Relaxed structures from a DFT study of Si on W's site at the top of the slip by 1/2[11-1] on (112) in W (Im-3m)

They can include metastable forms and reference structures, such as a clean host or a free molecule. Learned potentials proposed many of the starting structures, and made any amorphous part.

A guest at one site (SiW101), relaxed in r2SCAN with the slip held:
102
Lattice="0 -8.9631 0 8.2331 4.4815 0 0.6495 -2.2408 22.1807" pbc="T T T"
W 0.915 -6.722 0.553
W 3.658 -6.722 0.553
W 0.915 -2.241 0.552
W 3.658 -2.241 0.554
W 6.403 -2.241 0.552
W 6.405 2.242 0.553
W 4.574 0 1.847
W 7.318 0 1.85
W 1.829 -4.481 1.85
W 4.576 -4.482 1.851
W 7.317 -4.482 1.85
W 1.83 -0.001 1.851
W 2.746 -6.722 3.146
W 2.746 -2.242 3.145
W 5.488 -2.239 3.147
W 8.233 -2.24 3.145
W 5.488 2.24 3.147
W 8.232 2.24 3.145
W 0.915 -8.963 4.438
W 0.914 -4.482 4.447
W 3.657 -4.481 4.442
W 6.406 -4.482 4.448
W 3.658 0 4.437
W 6.404 0 4.443
W 1.83 -6.717 5.739
W 4.574 -6.723 5.739
W 1.829 -2.246 5.739
W 4.574 -2.24 5.738
W 7.319 -2.24 5.736
W 7.318 2.24 5.737
W 2.749 -4.481 7.03
W 5.479 -4.481 7.022
W 8.239 -4.481 7.021
W 2.747 -0.001 7.02
W 5.487 -0.001 7.017
W 8.232 0 7.027
W 0.93 -6.73 8.325
W 3.646 -6.737 8.342
W 0.926 -2.233 8.325
W 3.642 -2.227 8.339
W 6.406 -2.245 8.317
W 6.405 2.246 8.317
Si 1.799 -8.963 9.448
W 1.86 -4.483 9.613
W 4.616 -4.48 9.612
W 7.344 -4.478 9.597
W 4.571 -0.002 9.589
W 7.254 -0.001 9.6
W 1.546 -6.815 11.025
W 1.544 -2.152 11.024
W 4.327 -6.692 11.115
W 4.334 -2.269 11.114
W 7.049 -2.254 11.097
W 7.052 2.256 11.097
W 2.476 -8.964 12.293
W 2.476 -4.482 12.363
W 5.222 -4.481 12.403
W 7.943 -4.482 12.424
W 5.22 0 12.36
W 8.003 0 12.356
W 0.655 -6.725 13.661
W 3.388 -6.725 13.669
W 6.138 -6.731 13.685
W 0.655 -2.238 13.661
W 3.389 -2.238 13.669
W 6.138 -2.231 13.686
W 1.565 -8.963 14.949
W 1.567 -4.481 14.946
W 4.299 0 14.94
W 7.059 0 14.948
W 4.308 -4.482 14.959
W 7.054 -4.482 14.969
W 2.478 -6.721 16.246
W 2.479 -2.242 16.246
W 5.222 -6.725 16.252
W 5.222 -2.238 16.252
W 7.97 -2.239 16.253
W 7.97 2.239 16.253
W 0.651 -8.963 17.545
W 3.394 -8.963 17.546
W 0.65 -4.482 17.545
W 3.393 -4.481 17.547
W 6.138 0 17.544
W 6.138 -4.482 17.552
W 1.564 -6.723 18.843
W 4.308 -6.723 18.843
W 7.054 -6.722 18.844
W 1.564 -2.24 18.843
W 4.308 -2.239 18.844
W 7.054 -2.241 18.844
W 2.479 -8.962 20.139
W 2.479 -4.482 20.14
W 5.222 -4.483 20.139
W 7.968 -4.482 20.141
W 5.225 0.001 20.139
W 7.968 0 20.139
W 0.65 -6.722 21.437
W 3.394 -6.722 21.437
W 6.137 -6.722 21.436
W 0.651 -2.241 21.436
W 3.393 -2.24 21.436
W 6.137 -2.241 21.437

A guest at one site (SiW101), relaxed in r2SCAN with the slip held:
102
Lattice="0 -8.9631 0 8.2331 4.4815 0 0.6495 -2.2408 22.1807" pbc="T T T"
W 0.916 -6.723 0.556
W 3.659 -6.722 0.551
W 0.913 -2.24 0.553
W 3.66 -2.241 0.554
W 6.402 -2.241 0.553
W 6.404 2.242 0.554
W 1.83 -4.482 1.848
W 4.573 -4.483 1.848
W 7.319 -4.481 1.847
W 1.83 0 1.848
W 4.573 0.001 1.848
W 7.319 -0.001 1.847
W 2.742 -6.722 3.147
W 2.743 -2.241 3.141
W 8.232 -2.241 3.142
W 5.489 2.241 3.144
W 8.232 2.241 3.147
W 5.495 -2.241 3.152
W 0.914 -8.967 4.439
W 0.914 -4.478 4.439
W 3.661 -4.479 4.432
W 6.402 -4.48 4.436
W 3.662 -0.002 4.432
W 6.402 -0.001 4.435
W 1.831 -6.723 5.73
W 4.576 -6.722 5.731
W 1.834 -2.24 5.73
W 4.559 -2.24 5.732
W 7.311 2.241 5.732
W 7.333 -2.242 5.759
W 2.74 -4.498 7.012
W 5.491 -4.477 7.009
W 8.235 -4.478 7.013
W 2.74 0.017 7.012
W 5.491 -0.004 7.01
W 8.235 -0.003 7.012
Si 0.956 -6.722 8.289
W 3.672 -6.722 8.309
W 0.906 -2.24 8.304
W 3.66 -2.242 8.314
W 6.367 -2.24 8.309
W 6.393 2.241 8.31
W 1.836 -8.976 9.577
W 1.83 -4.471 9.578
W 4.559 -4.48 9.601
W 7.33 -4.436 9.571
W 4.562 -0.001 9.6
W 7.327 -0.044 9.572
W 1.554 -6.722 11.013
W 4.298 -6.724 11.099
W 1.591 -2.241 11.096
W 4.32 -2.239 11.1
W 7.014 -2.239 11.126
W 7.076 2.238 11.064
W 2.474 -8.959 12.368
W 2.477 -4.486 12.367
W 5.225 -4.491 12.388
W 7.971 -4.482 12.377
W 5.224 0.009 12.389
W 7.971 0.001 12.378
W 0.651 -6.722 13.665
W 3.383 -6.722 13.662
W 6.144 -6.722 13.672
W 0.653 -2.242 13.676
W 3.395 -2.241 13.681
W 6.137 -2.241 13.686
W 1.563 -8.962 14.958
W 1.564 -4.483 14.959
W 4.308 -4.482 14.96
W 7.055 -4.484 14.961
W 4.307 0.002 14.959
W 7.054 0.001 14.962
W 2.478 -6.721 16.251
W 5.223 -6.722 16.251
W 2.479 -2.241 16.252
W 5.224 -2.242 16.256
W 7.968 -2.241 16.254
W 7.968 2.241 16.254
W 0.65 -4.481 17.55
W 0.65 -8.963 17.55
W 3.394 -8.963 17.551
W 3.393 -4.482 17.551
W 6.138 -4.482 17.551
W 6.138 0.001 17.551
W 1.565 -6.722 18.844
W 4.308 -6.722 18.845
W 7.052 -6.723 18.845
W 1.564 -2.241 18.845
W 4.309 -2.241 18.846
W 7.054 -2.24 18.846
W 2.478 -8.963 20.141
W 2.479 -4.482 20.142
W 5.223 -4.482 20.142
W 7.969 -4.482 20.143
W 5.223 0 20.143
W 7.968 0 20.142
W 0.649 -6.723 21.439
W 3.393 -6.722 21.436
W 6.14 -6.722 21.436
W 0.65 -2.241 21.437
W 3.394 -2.241 21.436
W 6.138 -2.241 21.436

A guest at one site (SiW101), relaxed in r2SCAN with the slip held:
102
Lattice="0 -8.9631 0 8.2331 4.4815 0 0.6495 -2.2408 22.1807" pbc="T T T"
W 0.916 -6.722 0.553
W 3.661 -6.722 0.555
W 0.915 -2.24 0.553
W 3.66 -2.241 0.555
W 6.402 -2.239 0.555
W 6.402 2.239 0.555
W 1.829 -4.481 1.85
W 4.574 -4.482 1.847
W 1.828 0 1.843
W 7.324 -4.482 1.857
W 4.571 0 1.854
W 7.319 0 1.852
W 2.744 -6.72 3.142
W 2.744 -2.243 3.141
W 5.492 -2.244 3.14
W 8.23 -2.243 3.137
W 5.492 2.244 3.139
W 8.23 2.243 3.137
W 0.914 -4.481 4.437
W 3.665 -4.482 4.434
W 6.387 -4.481 4.441
W 3.659 0 4.425
W 6.407 0 4.436
W 0.924 -8.964 4.459
W 1.829 -6.707 5.718
W 4.568 -6.744 5.741
W 1.831 -2.254 5.718
W 4.567 -2.22 5.74
W 7.325 -2.241 5.727
W 7.324 2.241 5.727
W 2.747 -4.481 7.009
W 5.494 -4.481 7.009
W 8.218 -4.481 6.996
Si 2.744 -0.001 6.985
W 5.501 0 7.008
W 8.228 0 7.008
W 0.924 -6.736 8.278
W 3.656 -6.715 8.306
W 0.921 -2.228 8.28
W 3.657 -2.248 8.308
W 6.398 -2.236 8.31
W 6.399 2.237 8.311
W 1.832 -8.962 9.557
W 1.823 -4.484 9.594
W 4.603 -4.482 9.584
W 7.34 -4.478 9.591
W 4.517 -0.001 9.557
W 7.329 -0.001 9.589
W 1.561 -6.733 11.084
W 4.315 -6.725 11.089
W 1.568 -2.233 11.084
W 4.317 -2.239 11.09
W 7.047 -2.249 11.101
W 7.044 2.253 11.098
W 2.475 -8.964 12.366
W 2.481 -4.482 12.378
W 5.22 -4.482 12.387
W 7.968 -4.482 12.387
W 5.224 0.001 12.365
W 7.973 0 12.379
W 0.649 -6.723 13.679
W 3.393 -6.724 13.676
W 6.138 -6.724 13.683
W 0.65 -2.241 13.677
W 3.395 -2.238 13.676
W 6.137 -2.24 13.683
W 1.565 -8.963 14.962
W 1.566 -4.481 14.961
W 4.309 -4.482 14.964
W 7.053 -4.482 14.963
W 4.306 0 14.961
W 7.052 0.001 14.959
W 2.478 -6.722 16.256
W 5.223 -6.722 16.256
W 2.478 -2.242 16.256
W 5.224 -2.24 16.257
W 7.968 -2.24 16.259
W 7.969 2.24 16.259
W 0.65 -8.963 17.553
W 3.394 -8.962 17.551
W 0.649 -4.482 17.551
W 3.394 -4.482 17.552
W 6.138 -4.482 17.553
W 6.138 0 17.553
W 1.565 -6.722 18.848
W 4.308 -6.723 18.848
W 7.053 -6.723 18.847
W 1.566 -2.24 18.848
W 4.308 -2.24 18.847
W 7.052 -2.241 18.848
W 2.479 -8.964 20.144
W 2.479 -4.481 20.143
W 5.223 -4.482 20.142
W 7.968 -4.482 20.144
W 5.223 0.001 20.142
W 7.969 0.001 20.143
W 0.649 -6.722 21.44
W 3.394 -6.722 21.44
W 6.139 -6.722 21.441
W 0.648 -2.241 21.44
W 3.395 -2.241 21.442
W 6.139 -2.241 21.439

A guest at one site (SiW101), relaxed in r2SCAN with the slip held:
102
Lattice="0 -8.9631 0 8.2331 4.4815 0 0.6495 -2.2408 22.1807" pbc="T T T"
W 3.668 -6.723 0.548
W 0.914 -2.241 0.548
W 3.668 -2.241 0.545
W 6.395 -2.24 0.548
Si 0.915 -6.722 0.553
W 6.394 2.241 0.55
W 1.83 -4.47 1.841
W 4.565 -4.482 1.84
W 7.326 -4.461 1.827
W 1.83 -0.012 1.84
W 4.565 0.001 1.84
W 7.327 -0.02 1.827
W 2.731 -6.722 3.107
W 2.745 -2.24 3.126
W 5.486 -2.241 3.128
W 8.235 -2.24 3.135
W 5.506 2.241 3.124
W 8.229 2.24 3.13
W 0.915 -8.966 4.42
W 0.916 -4.479 4.42
W 3.661 -4.484 4.424
W 6.401 -4.484 4.422
W 3.661 0.003 4.424
W 6.402 0.002 4.422
W 1.832 -6.723 5.719
W 4.568 -6.722 5.706
W 1.83 -2.241 5.713
W 4.574 -2.241 5.711
W 7.32 -2.241 5.708
W 7.319 2.241 5.716
W 2.744 -4.482 6.996
W 5.489 -4.479 6.995
W 8.232 -4.48 6.995
W 2.744 0 6.997
W 5.49 -0.002 6.996
W 8.233 -0.001 6.995
W 0.914 -6.722 8.291
W 3.663 -6.722 8.295
W 0.914 -2.241 8.297
W 3.658 -2.241 8.298
W 6.403 -2.241 8.299
W 6.403 2.24 8.293
W 1.83 -8.962 9.585
W 1.829 -4.481 9.587
W 4.572 -4.482 9.588
W 7.318 -4.482 9.589
W 4.576 -0.001 9.589
W 7.318 0.001 9.588
W 1.562 -6.721 11.097
W 4.305 -6.721 11.097
W 1.568 -2.241 11.097
W 4.312 -2.242 11.096
W 7.052 -2.24 11.099
W 7.055 2.239 11.096
W 2.479 -8.963 12.385
W 2.478 -4.481 12.389
W 5.224 -4.482 12.388
W 7.969 -4.482 12.389
W 5.221 0 12.39
W 7.969 0.001 12.39
W 0.649 -6.723 13.689
W 3.394 -6.721 13.688
W 6.138 -6.722 13.688
W 0.649 -2.24 13.688
W 3.395 -2.242 13.688
W 6.138 -2.241 13.688
W 1.567 -8.963 14.972
W 1.563 -4.481 14.97
W 4.31 -4.481 14.973
W 7.052 -4.481 14.972
W 4.309 0 14.969
W 7.052 0 14.971
W 2.48 -6.723 16.268
W 5.222 -6.724 16.267
W 2.479 -2.241 16.267
W 5.222 -2.239 16.268
W 7.968 -2.242 16.265
W 7.969 2.242 16.265
W 0.647 -8.963 17.557
W 3.391 -8.963 17.566
W 0.649 -4.481 17.564
W 3.393 -4.482 17.559
W 6.143 -4.482 17.569
W 6.139 0 17.564
W 1.564 -6.719 18.855
W 4.311 -6.72 18.852
W 7.051 -6.719 18.851
W 1.563 -2.244 18.856
W 4.311 -2.243 18.852
W 7.051 -2.243 18.851
W 2.477 -8.963 20.14
W 2.485 -4.481 20.146
W 5.225 0 20.146
W 5.207 -4.481 20.153
W 7.98 -4.481 20.167
W 7.967 0 20.151
W 0.65 -6.712 21.436
W 3.385 -6.744 21.449
W 6.146 -6.722 21.435
W 0.651 -2.25 21.435
W 3.385 -2.22 21.449
W 6.146 -2.241 21.435

A guest at one site (SiW101), relaxed in r2SCAN with the slip held:
102
Lattice="0 -8.9631 0 8.2331 4.4815 0 0.6495 -2.2408 22.1807" pbc="T T T"
W 0.915 -6.734 0.547
W 3.651 -6.721 0.547
W 0.914 -2.23 0.547
W 3.651 -2.242 0.547
W 6.412 -2.219 0.533
W 6.412 2.22 0.533
W 1.817 -4.482 1.815
W 4.592 -4.482 1.83
W 7.313 -4.482 1.836
W 1.83 0 1.831
W 4.571 0 1.835
W 7.32 0 1.841
W 2.746 -6.719 3.13
W 2.746 -2.244 3.131
W 5.486 -2.244 3.13
W 8.233 -2.244 3.127
W 5.486 2.243 3.13
W 8.234 2.245 3.127
W 0.916 -8.963 4.418
W 0.917 -4.482 4.425
W 3.653 -4.481 4.412
W 6.404 -4.481 4.422
W 3.658 0 4.418
W 6.407 0 4.415
W 1.829 -6.722 5.717
W 4.575 -6.724 5.715
W 1.829 -2.242 5.717
W 4.575 -2.239 5.715
W 7.318 -2.24 5.715
W 7.318 2.241 5.715
W 2.746 -4.482 6.996
W 5.488 -4.481 6.995
W 8.234 -4.482 6.997
W 2.745 0 6.998
W 5.489 0.001 6.999
W 8.23 0 6.995
W 0.915 -6.722 8.297
W 3.659 -6.721 8.301
W 0.916 -2.241 8.298
W 3.659 -2.242 8.3
W 6.403 -2.241 8.3
W 6.403 2.243 8.3
W 1.831 -8.964 9.589
W 1.827 -4.482 9.589
W 4.571 -4.48 9.59
W 7.318 -4.481 9.589
W 4.577 -0.001 9.587
W 7.32 0.001 9.59
W 1.563 -6.723 11.098
W 4.306 -6.721 11.101
W 1.564 -2.241 11.1
W 4.312 -2.242 11.099
W 7.056 -2.24 11.1
W 7.051 2.242 11.1
W 2.479 -8.965 12.388
W 2.479 -4.481 12.388
W 5.224 -4.48 12.388
W 7.967 -4.481 12.39
W 5.224 -0.001 12.387
W 7.968 0 12.391
W 0.653 -6.722 13.693
W 3.394 -6.723 13.689
W 6.137 -6.722 13.691
W 0.648 -2.241 13.691
W 3.395 -2.241 13.693
W 6.136 -2.24 13.693
W 1.565 -8.963 14.973
W 1.565 -4.482 14.973
W 4.307 -4.483 14.973
W 7.053 -4.481 14.971
W 4.308 0.002 14.973
W 7.054 -0.001 14.971
W 2.476 -6.722 16.274
W 5.224 -6.722 16.271
W 2.479 -2.241 16.266
W 5.229 -2.241 16.276
W 7.966 -2.241 16.263
W 7.967 2.241 16.27
W 0.649 -8.967 17.562
W 3.396 -8.965 17.558
W 0.649 -4.479 17.561
W 3.396 -4.478 17.558
W 6.136 -4.479 17.558
W 6.136 -0.003 17.558
W 1.562 -6.722 18.847
W 4.312 -6.723 18.853
W 7.053 -6.723 18.857
W 1.569 -2.24 18.852
W 4.291 -2.241 18.859
W 7.065 -2.24 18.874
W 5.232 -4.48 20.141
W 7.969 -4.492 20.141
W 5.231 -0.001 20.141
W 7.968 0.012 20.141
W 2.47 -8.943 20.155
W 2.471 -4.503 20.155
Si 0.649 -6.722 21.434
W 3.403 -6.723 21.434
W 6.129 -6.722 21.437
W 0.649 -2.241 21.434
W 3.403 -2.241 21.432
W 6.129 -2.24 21.435
